Relaxed point defects in Ir6B2In2Sn3 (P-62m)

Each is one defect in a periodic cell, named by the atoms that it adds and removes. Nearby atoms may have rearranged, and its site needn't be the most stable one. Unless it was free, the lattice is the bulk crystal's, which may come from another functional.

One interstitial H atom (B2HIn2Ir6Sn3), relaxed in LDA with the lattice free:
14
Lattice="0 0 -5.5545 -3.3069 -5.785 0 -6.6134 0.0003 0" pbc="T T T"
Ir -4.236 -4.462 -4.224
Ir -0.93 -1.571 -4.224
Ir -5.058 -0.124 -4.232
In -6.581 -3.792 -2.847
In -3.274 -2.241 -2.847
H -3.944 -0.124 -2.847
B -0.121 -0.124 -2.847
Ir -4.236 -4.462 -1.47
Ir -0.93 -1.571 -1.47
Ir -5.058 -0.124 -1.463
Sn -2.042 -3.571 -0.07
Sn -5.348 -2.462 -0.07
Sn -2.784 -0.124 -0.07
B -0.138 -0.124 -0.07
